Relaxed point defects in LuNbO4 (C2/c)

Each is one defect in a periodic cell, named by the atoms that it adds and removes. Nearby atoms may have rearranged, and its site needn't be the most stable one. Unless it was free, the lattice is the bulk crystal's, which may come from another functional.

One interstitial Ga atom (GaLu10Nb10O40, charge +3), loosely relaxed in r2SCAN:
61
Lattice="7.1217 5.4164 3.7574 7.1217 -5.4164 3.7574 3.291 5.4164 -7.4856" pbc="T T T"
O 4.075 5.176 -6.355
O 5.798 3.068 -4.907
O 6.09 5.77 -4.823
Nb 4.266 4.135 -4.727
Lu 7.766 4.081 -4.651
O 2.797 3.031 -4.355
O 11.472 5.171 -2.956
O 11.078 7.865 -2.974
O 7.587 2.464 -2.9
O 4.384 4.961 -2.945
Nb 6.145 1.241 -2.792
Lu 9.585 1.423 -2.752
Nb 9.581 6.699 -2.798
O 7.601 5.144 -2.72
O 11.581 2.454 -2.588
O 8.066 7.789 -2.556
O 4.604 2.213 -2.427
O 6.156 0.275 -1.09
O 9.408 3.201 -1.058
Lu 11.496 4.128 -1.081
Nb 7.775 4.247 -1.062
O 9.685 5.788 -1.125
Lu 7.871 -1.471 -0.966
O 9.441 0.176 -0.853
Lu 4.378 3.948 -0.855
Nb 14.89 4.19 -0.896
O 2.571 0.376 -0.699
O 6.094 5.692 -0.725
O 12.969 5.812 -0.736
O 6.434 3.063 -0.559
O 13.379 3.095 -0.621
O 11.015 2.115 0.635
O 4.179 2.374 0.733
O 15.05 5.137 0.781
O 4.643 -0.27 0.904
Lu 13.144 1.394 0.948
O 8.286 4.816 0.858
Nb 9.683 0.713 0.971
Nb 2.666 1.282 0.979
Lu 6.222 1.393 0.992
Ga 9.689 3.469 0.97
Lu 9.687 6.774 0.967
O 7.863 -0.453 1.123
O 11.092 4.817 1.079
O 8.353 2.116 1.296
O 9.453 -2.375 2.518
O 12.938 3.065 2.494
O 5.989 3.095 2.555
O 9.943 0.188 2.79
Nb 7.979 -1.287 2.908
O 6.16 0.347 3.006
O 9.96 3.205 2.988
Lu 7.874 4.129 3.016
Nb 11.597 4.248 3.003
O 6.447 -2.356 3.074
O 14.767 2.212 4.362
Nb 13.221 1.247 4.73
Lu 9.783 1.426 4.689
O 11.779 2.472 4.83
O 11.443 -0.275 4.916
O 13.523 0.395 6.429

One interstitial Ga atom (GaLu10Nb10O40, charge +1, atomic moments summing to 1.8 μB), loosely relaxed in r2SCAN:
61
Lattice="7.1217 5.4164 3.7574 7.1217 -5.4164 3.7574 3.291 5.4164 -7.4856" pbc="T T T"
O 4.126 5.043 -6.403
O 5.716 2.961 -4.871
O 6.101 5.638 -4.829
Lu 7.724 3.958 -4.708
Nb 4.23 4.159 -4.694
O 2.762 3.006 -4.447
O 7.574 2.309 -3.082
O 11.055 7.709 -3.087
Nb 6.038 1.24 -2.851
O 11.483 5.017 -2.948
Lu 9.56 1.305 -2.794
Nb 9.563 6.609 -2.793
O 7.636 5.016 -2.639
O 11.546 2.316 -2.522
O 4.591 2.364 -2.452
O 8.067 7.709 -2.511
O 6.253 0.45 -1.086
O 9.37 2.959 -1.119
O 9.718 5.676 -1.111
Lu 7.814 -1.419 -0.943
O 9.476 0.203 -0.875
Lu 11.395 3.954 -0.878
Lu 4.355 4.059 -0.929
Nb 7.95 4.173 -0.931
Nb 14.89 4.155 -0.897
O 2.463 0.453 -0.781
O 13.024 5.634 -0.761
O 13.405 2.958 -0.724
O 6.397 3.214 -0.562
O 4.113 2.362 0.589
O 11.484 -0.391 0.762
Nb 9.548 1.102 0.832
Lu 13.268 1.31 0.795
O 11.184 2.22 0.79
O 15.01 5.038 0.808
O 8.007 5.111 0.785
O 4.584 -0.191 0.929
Lu 9.672 6.862 0.912
Nb 2.665 1.239 0.989
Lu 6.163 1.447 0.982
O 11.253 5.226 0.966
O 7.815 -0.31 1.108
O 8.208 2.334 1.304
O 9.434 -2.194 2.448
O 12.879 3.275 2.445
O 5.951 3.013 2.572
O 10.089 0.586 2.741
Nb 7.879 -1.243 2.829
Ga 11.475 2.013 2.82
Lu 8.021 3.996 2.832
Nb 11.478 4.702 2.827
O 12.871 0.588 2.922
O 6.46 -2.463 2.997
O 6.114 0.259 3.011
O 10.077 3.277 3.209
O 14.748 2.333 4.346
Nb 13.4 1.117 4.826
O 11.475 -0.385 4.894
Lu 9.684 1.309 4.858
O 11.769 2.223 4.862
O 13.491 0.212 6.523

One interstitial Ga atom (GaLu10Nb10O40, charge -1, atomic moments summing to 1.8 μB), loosely relaxed in r2SCAN:
61
Lattice="7.1217 5.4164 3.7574 7.1217 -5.4164 3.7574 3.291 5.4164 -7.4856" pbc="T T T"
O 4.089 5.071 -6.416
O 5.667 3.033 -4.896
O 6.088 5.687 -4.815
Lu 7.77 3.996 -4.671
Nb 4.21 4.22 -4.684
O 2.755 3.075 -4.36
O 7.516 2.31 -3.106
O 11.019 7.732 -3.071
O 11.342 5.059 -2.869
Nb 6.029 1.223 -2.833
Lu 9.561 1.391 -2.796
Nb 9.561 6.555 -2.796
O 7.779 5.061 -2.723
O 11.606 2.31 -2.487
O 8.104 7.733 -2.521
O 4.569 2.337 -2.443
O 9.322 3.101 -1.292
O 6.238 0.382 -1.091
O 9.679 5.758 -1.04
Lu 7.838 -1.409 -0.947
Lu 4.355 4.01 -0.932
Lu 11.355 3.997 -0.921
Nb 14.915 4.22 -0.909
Nb 7.871 4.253 -0.906
O 6.246 5.646 -0.888
O 9.519 0.274 -0.819
O 2.472 0.382 -0.773
O 13.036 5.687 -0.777
O 13.458 3.033 -0.697
O 6.424 3.085 -0.593
O 11.162 2.297 0.443
O 4.14 2.335 0.579
O 11.521 -0.377 0.825
Lu 13.26 1.347 0.834
O 15.033 5.071 0.824
O 4.576 -0.221 0.91
Lu 6.212 1.424 0.95
O 8.072 5.064 0.862
Lu 9.619 6.841 0.944
O 7.761 -0.351 1.031
Nb 9.691 1.122 0.96
Nb 2.679 1.223 0.969
O 11.257 5.197 0.984
O 8.268 2.318 1.322
O 12.878 3.206 2.388
O 9.409 -2.332 2.486
O 5.956 3.074 2.494
Nb 7.961 -1.164 2.799
O 9.587 0.226 2.784
Ga 11.478 1.886 2.826
Lu 7.995 4.006 2.84
Nb 11.477 4.613 2.826
O 6.155 0.34 2.934
O 6.511 -2.319 3.181
O 10.076 3.206 3.263
O 14.687 2.32 4.329
Nb 13.265 1.122 4.694
O 11.434 -0.377 4.826
Lu 9.694 1.347 4.817
O 11.79 2.297 5.205
O 13.436 0.271 6.471

One interstitial Ga atom (GaLu10Nb10O40, charge -3), loosely relaxed in r2SCAN:
61
Lattice="7.1217 5.4164 3.7574 7.1217 -5.4164 3.7574 3.291 5.4164 -7.4856" pbc="T T T"
O 4.161 4.994 -6.362
O 5.727 3.076 -4.957
O 6.192 5.708 -4.781
Lu 7.769 3.995 -4.654
Nb 4.253 4.206 -4.62
O 2.75 3.161 -4.333
O 11.037 7.668 -3.241
O 7.544 2.433 -2.88
Nb 9.865 6.193 -2.926
O 11.632 5.046 -2.774
Nb 6.066 1.245 -2.749
Lu 9.622 1.424 -2.732
Lu 2.554 1.536 -2.617
O 4.563 2.405 -2.569
O 7.95 5.01 -2.638
O 11.673 2.23 -2.388
O 8.104 7.599 -2.379
O 9.584 3.105 -1.278
O 6.148 0.346 -1.043
Lu 4.21 4.054 -0.992
Lu 7.863 -1.352 -0.922
Nb 7.873 3.851 -0.914
Lu 11.518 4.061 -0.851
Nb 15.102 4.437 -0.904
O 9.752 5.863 -0.892
Ga 7.857 6.422 -0.929
O 2.416 0.286 -0.825
O 9.586 0.353 -0.803
O 13.093 5.868 -0.721
O 6.154 3.075 -0.624
O 13.489 3.205 -0.583
O 4.065 2.23 0.537
O 11.154 2.404 0.7
O 4.443 -0.424 0.754
O 11.52 -0.251 0.808
Lu 13.163 1.537 0.768
O 7.769 5.014 0.799
Nb 2.66 1.099 0.938
Nb 9.665 1.227 0.917
Lu 6.114 1.43 0.881
O 15.011 5.209 0.944
O 7.849 -0.199 0.975
O 8.195 2.444 0.996
O 11.328 5.168 1.106
O 5.942 3.105 2.379
O 9.362 -2.217 2.498
O 12.973 3.16 2.475
O 9.767 0.44 2.647
O 5.926 0.274 2.701
Nb 7.744 -0.978 2.827
O 13.085 0.452 2.811
Lu 7.958 3.993 2.81
Nb 11.469 4.202 2.772
O 9.998 3.065 3.094
O 6.499 -2.327 3.232
O 14.739 2.184 4.281
O 11.228 -0.375 4.692
Lu 9.776 1.422 4.701
Nb 12.978 0.792 4.842
O 11.806 2.263 5.135
O 13.635 0.271 6.69

One interstitial Ga atom (GaLu10Nb10O40, charge -2, atomic moments summing to 0.9 μB), loosely relaxed in r2SCAN:
61
Lattice="7.1217 5.4164 3.7574 7.1217 -5.4164 3.7574 3.291 5.4164 -7.4856" pbc="T T T"
O 4.111 5.095 -6.44
O 5.645 3.045 -4.855
O 6.086 5.693 -4.831
Nb 4.17 4.221 -4.705
Lu 7.761 4.028 -4.633
O 2.729 3.06 -4.35
O 7.5 2.333 -3.053
O 4.415 4.989 -2.953
O 11.025 7.778 -3.042
O 11.348 5.116 -2.872
Nb 6.033 1.209 -2.817
Lu 9.562 1.403 -2.796
Nb 9.561 6.601 -2.796
O 7.773 5.118 -2.721
O 11.623 2.331 -2.538
O 8.097 7.779 -2.549
O 4.55 2.289 -2.407
O 9.302 3.153 -1.333
O 6.23 0.352 -1.074
Lu 11.364 4.029 -0.958
O 9.669 5.788 -1.047
Lu 7.816 -1.409 -0.935
Lu 4.355 3.976 -0.932
Nb 14.954 4.222 -0.887
Nb 7.852 4.287 -0.917
O 6.18 5.648 -0.918
O 9.534 0.253 -0.834
O 2.48 0.352 -0.79
O 13.04 5.692 -0.761
O 13.48 3.045 -0.737
O 6.431 3.087 -0.577
O 11.175 2.269 0.22
O 4.158 2.288 0.545
Lu 13.208 1.395 0.803
O 15.014 5.097 0.848
O 4.595 -0.266 0.911
Lu 6.234 1.412 0.946
O 8.055 5.08 0.851
Lu 9.597 6.829 0.947
O 7.778 -0.335 1.042
Nb 2.675 1.207 0.953
Nb 9.769 1.156 0.959
O 11.238 5.152 0.983
O 8.309 2.323 1.324
O 12.86 3.162 2.352
O 9.402 -2.329 2.47
O 5.982 3.059 2.485
Nb 7.98 -1.129 2.81
O 9.653 0.23 2.813
Ga 11.477 1.691 2.825
Lu 8.016 4.006 2.827
Nb 11.477 4.548 2.826
O 6.165 0.37 2.941
O 6.532 -2.267 3.222
O 10.094 3.161 3.298
O 14.644 2.324 4.326
Nb 13.185 1.156 4.693
O 11.42 -0.427 4.846
Lu 9.745 1.394 4.848
O 11.775 2.267 5.431
O 13.423 0.251 6.486

One interstitial Ga atom (GaLu10Nb10O40, atomic moments summing to 0.9 μB), loosely relaxed in r2SCAN:
61
Lattice="7.1217 5.4164 3.7574 7.1217 -5.4164 3.7574 3.291 5.4164 -7.4856" pbc="T T T"
O 4.089 5.06 -6.381
O 5.705 3.016 -4.962
O 6.089 5.685 -4.833
Lu 7.746 3.972 -4.687
Nb 4.243 4.2 -4.668
O 2.785 3.056 -4.394
O 7.532 2.267 -3.172
O 11.009 7.691 -3.091
O 4.439 5.021 -2.912
O 11.276 5.016 -2.897
Nb 6.043 1.182 -2.844
Nb 9.521 6.575 -2.819
Lu 9.545 1.35 -2.722
O 7.603 5.067 -2.685
O 11.547 2.337 -2.574
O 8.064 7.745 -2.551
O 4.621 2.345 -2.459
O 9.253 3.141 -1.315
O 6.258 0.39 -1.083
O 9.629 5.766 -1.062
Lu 7.848 -1.406 -0.942
Lu 4.339 3.994 -0.893
Lu 11.33 4.001 -0.933
Nb 14.904 4.145 -0.901
Nb 7.857 4.3 -0.909
O 2.485 0.386 -0.755
O 13.416 2.986 -0.773
O 12.994 5.656 -0.789
O 9.513 0.268 -0.746
O 6.419 3.161 -0.555
O 11.134 2.272 0.323
O 4.159 2.295 0.583
Lu 13.192 1.38 0.812
O 15.014 5.046 0.816
O 4.607 -0.267 0.917
O 8.05 5.1 0.895
Lu 9.714 6.833 0.939
Nb 9.771 1.117 1.043
Nb 2.653 1.247 0.978
Lu 6.228 1.394 0.964
O 11.263 5.181 0.98
O 7.746 -0.395 1.086
O 8.3 2.27 1.323
O 12.882 3.2 2.377
O 9.431 -2.371 2.501
O 5.972 3.028 2.517
Nb 7.954 -1.248 2.806
O 9.607 0.14 2.823
Nb 11.468 4.605 2.843
O 6.461 -2.494 2.935
Ga 11.538 1.884 2.872
Lu 8.024 3.972 2.862
O 6.075 0.263 2.973
O 13.175 0.45 3.077
O 10.056 3.209 3.233
O 14.81 2.33 4.351
Lu 9.633 1.273 4.801
O 11.799 2.155 4.845
O 11.442 -0.413 4.886
Nb 13.47 1.165 4.906
O 13.505 0.225 6.57

One interstitial Ga atom (GaLu10Nb10O40, charge +2, atomic moments summing to 0.9 μB), loosely relaxed in r2SCAN:
61
Lattice="7.1217 5.4164 3.7574 7.1217 -5.4164 3.7574 3.291 5.4164 -7.4856" pbc="T T T"
O 4.122 5.034 -6.394
O 5.73 2.951 -4.886
O 6.123 5.634 -4.841
Lu 7.734 3.954 -4.704
Nb 4.238 4.128 -4.694
O 2.747 3.01 -4.446
O 7.578 2.312 -3.071
O 11.057 7.696 -3.085
O 11.473 4.997 -2.953
Nb 6.054 1.237 -2.857
Lu 9.557 1.297 -2.794
Nb 9.556 6.598 -2.797
O 7.641 5.004 -2.639
O 4.592 2.348 -2.478
O 11.536 2.316 -2.537
O 8.058 7.705 -2.512
O 6.21 0.435 -1.083
O 9.368 2.944 -1.097
O 9.717 5.67 -1.111
Lu 7.812 -1.428 -0.947
O 9.441 0.212 -0.869
Lu 4.356 4.025 -0.93
Lu 11.382 3.953 -0.887
Nb 14.882 4.126 -0.895
Nb 7.94 4.159 -0.93
O 2.494 0.436 -0.778
O 13.386 2.947 -0.717
O 12.991 5.631 -0.747
O 6.398 3.185 -0.566
O 4.116 2.341 0.606
O 11.489 -0.405 0.753
Nb 9.555 1.105 0.818
Lu 13.277 1.28 0.787
O 11.182 2.19 0.799
O 14.99 5.036 0.804
O 7.984 5.101 0.787
O 4.593 -0.221 0.904
Lu 9.669 6.852 0.903
Nb 2.651 1.24 0.995
Lu 6.163 1.43 0.991
O 11.231 5.197 0.992
O 7.842 -0.321 1.116
O 8.216 2.318 1.302
O 9.434 -2.227 2.454
O 12.828 3.257 2.477
O 5.957 3.002 2.58
O 10.07 0.557 2.723
Nb 7.883 -1.272 2.829
Ga 11.475 1.931 2.829
Lu 8.014 3.984 2.84
Nb 11.472 4.664 2.826
O 12.89 0.557 2.941
O 6.455 -2.498 2.961
O 6.108 0.239 3.008
O 10.119 3.258 3.171
O 14.738 2.319 4.345
Nb 13.394 1.119 4.846
O 11.76 2.188 4.85
O 11.455 -0.409 4.903
Lu 9.668 1.273 4.869
O 13.499 0.202 6.523
